Relaxed crystal structures

Cr9Ga2Si (P42/mmc), relaxed in r2SCAN:
{"group": "P4_2/mmc", "cell": {"a": 4.682, "c": 14.061}, "sites": [["Si", "2c", 0, 0.5, 0], ["Ga", "4i", 0, 0.5, 0.3332], ["Cr", "2e", 0, 0, 0.25], ["Cr", "4g", 0, 0, 0.0812], ["Cr", "4k", 0.2548, 0.5, 0.5], ["Cr", "8p", 0.5, 0.2479, 0.336]]}

V3CoGaN (P213), relaxed in r2SCAN:
{"group": "P2_13", "cell": {"a": 6.454}, "sites": [["V", "12b", 0.1218, 0.2113, 0.4534], ["Co", "4a", 0.0741, 0.0741, 0.0741], ["Ga", "4a", 0.6784, 0.6784, 0.6784], ["N", "4a", 0.3744, 0.3744, 0.3744]]}

V12Cu3Ga5N4 (R3), relaxed in r2SCAN:
{"group": "R3", "cell": {"a": 9.206, "c": 11.248}, "sites": [["V", "9b", 0.8599, 0.8045, 0.2607], ["V", "9b", -0.0012, 0.4138, 0.371], ["V", "9b", 0.6674, 0.1691, 0.2053], ["V", "9b", 0.4729, 0.6124, 0.1476], ["Ga", "3a", 0, 0, 0.0685], ["Cu", "9b", 0.1214, 0.7389, 0.3062], ["Ga", "3a", 0, 0, 0.673], ["Ga", "9b", 0.7067, 0.9299, 0.105], ["N", "3a", 0, 0, 0.3699], ["N", "9b", 0.9184, 0.3356, 0.2034]]}

V9Cr3Cu3Ga4SiC4 (R3), relaxed in r2SCAN:
{"group": "R3", "cell": {"a": 9.247, "c": 11.221}, "sites": [["V", "9b", 0.8619, 0.8067, 0.2607], ["Cr", "9b", 0.9917, 0.4104, 0.3728], ["V", "9b", 0.6677, 0.1698, 0.2103], ["V", "9b", 0.472, 0.6111, 0.1515], ["Si", "3a", 0, 0, 0.0717], ["Cu", "9b", 0.1235, 0.7404, 0.3093], ["Ga", "3a", 0, 0, 0.6782], ["Ga", "9b", 0.7055, 0.9285, 0.1065], ["C", "3a", 0, 0, 0.3733], ["C", "9b", 0.9168, 0.3348, 0.2034]]}

V9Cr3Cu3Ga4SiC4 (R3), no spin, relaxed in r2SCAN:
{"group": "R3", "cell": {"a": 9.232, "c": 11.142}, "sites": [["V", "9b", 0.8607, 0.8063, 0.2607], ["Cr", "9b", 0.99, 0.4087, 0.3725], ["V", "9b", 0.668, 0.1702, 0.2106], ["V", "9b", 0.4719, 0.611, 0.152], ["Si", "3a", 0, 0, 0.0711], ["Cu", "9b", 0.124, 0.7404, 0.3097], ["Ga", "3a", 0, 0, 0.6785], ["Ga", "9b", 0.7063, 0.929, 0.1062], ["C", "3a", 0, 0, 0.3732], ["C", "9b", 0.9179, 0.3346, 0.2026]]}

V12Cu3Ga4AlN4 (R3), relaxed in r2SCAN:
{"group": "R3", "cell": {"a": 9.207, "c": 11.268}, "sites": [["V", "9b", 0.8598, 0.8047, 0.2607], ["V", "9b", 0.9994, 0.4137, 0.3718], ["V", "9b", 0.6668, 0.1689, 0.2055], ["V", "9b", 0.4728, 0.6124, 0.1472], ["Ga", "3a", 0, 0, 0.0688], ["Cu", "9b", 0.1218, 0.7384, 0.3063], ["Al", "3a", 0, 0, 0.6724], ["Ga", "9b", 0.7066, 0.9301, 0.1051], ["N", "3a", 0, 0, 0.3694], ["N", "9b", 0.9186, 0.3355, 0.2045]]}

V12Ni3Ga4N4S (R3), relaxed in r2SCAN:
{"group": "R3", "cell": {"a": 9.151, "c": 11.131}, "sites": [["V", "9b", 0.8603, 0.8044, 0.2607], ["V", "9b", 0.9925, 0.4102, 0.368], ["V", "9b", 0.6671, 0.1681, 0.2047], ["V", "9b", 0.4738, 0.6136, 0.1481], ["Ga", "3a", 0, 0, 0.0685], ["Ni", "9b", 0.1339, 0.7329, 0.3086], ["S", "3a", 0, 0, 0.6696], ["Ga", "9b", 0.7035, 0.9307, 0.1059], ["N", "3a", 0, 0, 0.3703], ["N", "9b", 0.9166, 0.334, 0.1994]]}

V12Cu3Ga4AlN4 (R3), relaxed in PBEsol:
{"group": "R3", "cell": {"a": 9.159, "c": 11.208}, "sites": [["V", "9b", 0.8596, 0.8045, 0.2607], ["V", "9b", 0.999, 0.4134, 0.3713], ["V", "9b", 0.6671, 0.1691, 0.2054], ["V", "9b", 0.4729, 0.6125, 0.1469], ["Ga", "3a", 0, 0, 0.0682], ["Cu", "9b", 0.1221, 0.7391, 0.3062], ["Al", "3a", 0, 0, 0.6728], ["Ga", "9b", 0.7063, 0.9294, 0.1047], ["N", "3a", 0, 0, 0.3694], ["N", "9b", 0.9185, 0.3355, 0.2039]]}

V12Cu3Ga4AlN4 (P1), relaxed in r2SCAN:
{"group": "P1", "cell": {"a": 6.511, "b": 6.513, "c": 6.505, "alpha": 89.93, "beta": 89.74, "gamma": 90.05}, "sites": [["V", "1a", 0.125, 0.207, 0.457], ["V", "1a", 0.2101, 0.4544, 0.123], ["V", "1a", 0.459, 0.121, 0.2076], ["V", "1a", 0.371, 0.7845, 0.9595], ["V", "1a", 0.7882, 0.9575, 0.3706], ["V", "1a", 0.9607, 0.3695, 0.7867], ["V", "1a", 0.8776, 0.7077, 0.037], ["V", "1a", 0.7089, 0.0375, 0.8738], ["V", "1a", 0.039, 0.8711, 0.7075], ["V", "1a", 0.6234, 0.2873, 0.5394], ["V", "1a", 0.2907, 0.5353, 0.622], ["V", "1a", 0.5385, 0.622, 0.2894], ["Al", "1a", 0.0779, 0.0724, 0.0629], ["Ga", "1a", 0.4262, 0.9314, 0.5778], ["Cu", "1a", 0.9266, 0.5652, 0.428], ["Cu", "1a", 0.5689, 0.4243, 0.9271], ["Ga", "1a", 0.6814, 0.666, 0.6775], ["Ga", "1a", 0.8164, 0.327, 0.1753], ["Cu", "1a", 0.3228, 0.1797, 0.8202], ["Ga", "1a", 0.1707, 0.8108, 0.3222], ["N", "1a", 0.3758, 0.3706, 0.3722], ["N", "1a", 0.1261, 0.6166, 0.8699], ["N", "1a", 0.6236, 0.8685, 0.1204], ["N", "1a", 0.8734, 0.1224, 0.6217]]}
